Relaxed structures from a DFT study of Si at the Σ3 (111)[1-10] symmetric tilt grain boundary (coherent twin) in fcc Cu

They can include metastable forms and reference structures, such as a clean host or a free molecule. Learned potentials proposed many of the starting structures, and made any amorphous part.

A bicrystal and its third vector (Cu143Si), relaxed in r2SCAN:
144
Lattice="7.5851 -4.3793 0 7.5851 4.3793 0 0 0 24.7605" pbc="T T T"
Cu 5.035 -2.177 0
Cu 7.564 -2.179 0
Cu 10.094 -2.179 0
Cu 1.244 0.012 0
Cu 3.773 0.012 0
Cu 6.301 0.012 0
Cu 8.829 0.01 0
Cu 11.358 0.012 0
Cu 13.886 0.012 0
Cu 5.038 2.202 0
Cu 7.566 2.201 0
Cu 10.092 2.201 0
Cu 6.3 -2.907 2.065
Cu 8.83 -2.908 2.065
Cu 2.51 -0.719 2.065
Cu 5.037 -0.719 2.066
Cu 7.565 -0.719 2.066
Cu 10.094 -0.719 2.066
Cu 12.623 -0.718 2.066
Cu 3.775 1.472 2.066
Cu 6.302 1.471 2.066
Cu 8.83 1.469 2.066
Cu 11.358 1.471 2.066
Cu 7.565 3.66 2.065
Cu 7.566 -3.638 4.124
Cu 11.36 -1.45 4.127
Cu 3.775 -1.45 4.126
Cu 6.302 -1.45 4.126
Cu 8.831 -1.449 4.127
Cu 2.51 0.74 4.125
Cu 5.038 0.741 4.127
Cu 7.568 0.74 4.127
Cu 10.095 0.741 4.127
Cu 12.624 0.741 4.126
Cu 6.302 2.93 4.127
Cu 8.831 2.93 4.125
Cu 5.041 -2.181 6.189
Cu 7.567 -2.18 6.187
Cu 10.095 -2.18 6.187
Cu 1.246 0.011 6.183
Cu 3.774 0.01 6.187
Cu 6.303 0.01 6.185
Cu 8.832 0.013 6.189
Cu 11.36 0.01 6.185
Cu 13.889 0.01 6.187
Cu 5.037 2.198 6.189
Cu 7.568 2.201 6.187
Cu 10.096 2.201 6.187
Cu 5.041 -0.72 8.245
Cu 7.567 -0.719 8.245
Cu 10.098 -0.719 8.245
Cu 12.623 -0.72 8.245
Cu 6.303 1.468 8.245
Cu 11.361 1.468 8.245
Cu 6.307 -2.912 8.255
Cu 8.832 -2.911 8.251
Cu 2.509 -0.719 8.25
Cu 3.772 1.467 8.255
Cu 8.833 1.474 8.255
Cu 7.569 3.66 8.251
Cu 7.574 -3.644 10.326
Cu 3.79 -1.458 10.299
Cu 6.308 -1.451 10.309
Cu 11.358 -1.451 10.309
Cu 8.833 -1.433 10.3
Cu 2.506 0.736 10.325
Cu 5.038 0.735 10.309
Cu 7.567 0.743 10.309
Cu 10.099 0.743 10.309
Cu 12.628 0.736 10.309
Cu 6.29 2.92 10.3
Cu 8.833 2.936 10.325
Cu 5.047 -2.184 12.381
Cu 7.578 -2.185 12.381
Cu 10.089 -2.185 12.38
Si 1.248 0.009 12.38
Cu 3.769 0.003 12.381
Cu 6.305 0.009 12.381
Cu 8.834 0.016 12.381
Cu 11.362 0.009 12.381
Cu 13.898 0.003 12.381
Cu 5.035 2.195 12.381
Cu 7.568 2.208 12.38
Cu 10.099 2.208 12.381
Cu 7.575 -3.644 14.436
Cu 2.507 0.735 14.435
Cu 8.834 2.935 14.435
Cu 3.792 -1.459 14.461
Cu 6.309 -1.451 14.452
Cu 11.358 -1.451 14.452
Cu 8.833 -1.435 14.462
Cu 5.039 0.736 14.452
Cu 7.567 0.742 14.452
Cu 10.099 0.742 14.452
Cu 12.628 0.736 14.452
Cu 6.292 2.921 14.462
Cu 6.308 -2.912 16.506
Cu 8.834 -2.912 16.51
Cu 2.511 -0.72 16.51
Cu 5.042 -0.72 16.516
Cu 7.567 -0.72 16.516
Cu 10.098 -0.72 16.516
Cu 12.624 -0.72 16.516
Cu 3.773 1.468 16.506
Cu 6.304 1.468 16.516
Cu 8.832 1.473 16.506
Cu 11.361 1.467 16.516
Cu 7.571 3.659 16.51
Cu 5.041 -2.181 18.571
Cu 7.569 -2.181 18.573
Cu 10.095 -2.18 18.574
Cu 1.247 0.01 18.578
Cu 3.774 0.01 18.573
Cu 6.303 0.011 18.576
Cu 8.831 0.013 18.572
Cu 11.36 0.01 18.576
Cu 13.89 0.01 18.573
Cu 5.037 2.199 18.572
Cu 7.568 2.201 18.574
Cu 10.095 2.2 18.573
Cu 7.566 -3.638 20.636
Cu 3.774 -1.449 20.634
Cu 6.302 -1.449 20.634
Cu 8.83 -1.448 20.634
Cu 11.358 -1.449 20.634
Cu 2.51 0.741 20.636
Cu 5.037 0.741 20.634
Cu 7.566 0.741 20.634
Cu 10.094 0.741 20.634
Cu 12.623 0.741 20.634
Cu 6.301 2.93 20.634
Cu 8.83 2.93 20.636
Cu 6.3 -2.907 22.695
Cu 8.829 -2.907 22.695
Cu 2.509 -0.719 22.695
Cu 5.037 -0.718 22.695
Cu 7.565 -0.719 22.695
Cu 10.094 -0.718 22.695
Cu 12.622 -0.718 22.695
Cu 3.774 1.472 22.695
Cu 6.301 1.471 22.695
Cu 8.829 1.47 22.695
Cu 11.357 1.471 22.695
Cu 7.565 3.661 22.695

A bicrystal and its third vector (Cu71Si), relaxed in r2SCAN:
72
Lattice="5.0567 4.3793 0 -2.5284 4.3793 0 -0.0001 0 24.7745" pbc="T T T"
Cu -0.007 2.198 0.001
Cu 2.521 2.198 0.001
Cu -1.271 4.388 0.001
Cu 1.258 4.388 0.001
Cu 3.784 4.389 0.001
Cu 2.521 6.579 0.001
Cu 1.258 1.468 2.068
Cu -0.006 3.657 2.067
Cu 2.522 3.658 2.068
Cu 1.258 5.848 2.068
Cu 3.785 5.848 2.067
Cu 2.522 8.038 2.068
Cu -0.005 0.737 4.128
Cu -1.271 2.924 4.13
Cu 1.258 2.924 4.128
Cu -0.005 5.115 4.127
Cu 2.523 5.115 4.13
Cu 1.258 7.305 4.13
Cu -0.004 2.193 6.193
Cu 2.524 2.193 6.189
Cu -1.268 4.382 6.187
Cu 1.26 4.382 6.189
Cu 3.791 4.385 6.191
Cu 2.524 6.572 6.197
Cu 2.527 3.653 8.244
Cu 1.261 1.458 8.254
Cu -0.006 3.65 8.253
Cu 1.257 5.836 8.256
Cu 3.794 5.842 8.265
Cu 2.526 8.03 8.258
Cu 0.002 0.727 10.334
Cu -1.267 2.926 10.331
Cu 1.271 2.929 10.296
Cu -0.009 5.105 10.326
Cu 2.527 5.112 10.315
Cu 1.248 7.29 10.306
Cu -0.007 2.195 12.388
Cu 2.51 2.181 12.388
Si -1.273 4.379 12.389
Cu 1.253 4.384 12.388
Cu 3.784 4.374 12.388
Cu 2.521 6.58 12.388
Cu 0.002 0.727 14.443
Cu -1.267 2.926 14.446
Cu 1.272 2.929 14.481
Cu -0.009 5.105 14.451
Cu 2.527 5.112 14.462
Cu 1.248 7.29 14.47
Cu 1.262 1.458 16.523
Cu -0.006 3.65 16.524
Cu 2.527 3.652 16.532
Cu 1.257 5.836 16.52
Cu 3.794 5.842 16.511
Cu 2.526 8.03 16.519
Cu -0.004 2.193 18.584
Cu 2.524 2.193 18.587
Cu -1.268 4.382 18.589
Cu 1.26 4.382 18.588
Cu 3.791 4.385 18.586
Cu 2.524 6.571 18.58
Cu -0.005 0.737 20.649
Cu -1.271 2.924 20.647
Cu 1.258 2.924 20.648
Cu -0.005 5.114 20.65
Cu 2.523 5.115 20.647
Cu 1.258 7.305 20.647
Cu 1.258 1.468 22.708
Cu -0.007 3.657 22.71
Cu 2.522 3.658 22.709
Cu 1.258 5.848 22.709
Cu 3.785 5.848 22.709
Cu 2.522 8.038 22.709

A bicrystal and its third vector (Cu35Si), relaxed in r2SCAN:
36
Lattice="3.7926 2.1896 0.0001 -3.7926 2.1896 0 0.0003 0.0001 24.7485" pbc="T T T"
Cu -2.539 2.197 0
Cu -0.011 2.197 0
Cu 2.517 2.197 0
Cu -1.275 1.467 2.064
Cu 1.253 1.467 2.064
Cu -0.011 3.657 2.064
Cu -0.011 0.737 4.124
Cu -1.276 2.927 4.124
Cu 1.253 2.928 4.124
Cu -2.54 2.198 6.184
Cu -0.011 2.198 6.181
Cu 2.517 2.198 6.181
Cu -1.272 1.466 8.244
Cu 1.253 1.472 8.244
Cu -0.015 3.656 8.244
Cu 0.001 0.731 10.303
Cu -1.29 2.921 10.303
Cu 1.252 2.944 10.303
Si -2.541 2.2 12.375
Cu -0.014 2.2 12.375
Cu 2.515 2.2 12.375
Cu 0.001 0.732 14.446
Cu -1.29 2.922 14.447
Cu 1.252 2.944 14.447
Cu -1.273 1.467 16.505
Cu 1.252 1.472 16.505
Cu -0.015 3.657 16.505
Cu -2.54 2.198 18.565
Cu -0.012 2.198 18.568
Cu 2.517 2.198 18.568
Cu -0.011 0.738 20.626
Cu -1.276 2.928 20.626
Cu 1.253 2.928 20.626
Cu -1.275 1.468 22.685
Cu 1.253 1.468 22.685
Cu -0.011 3.658 22.685
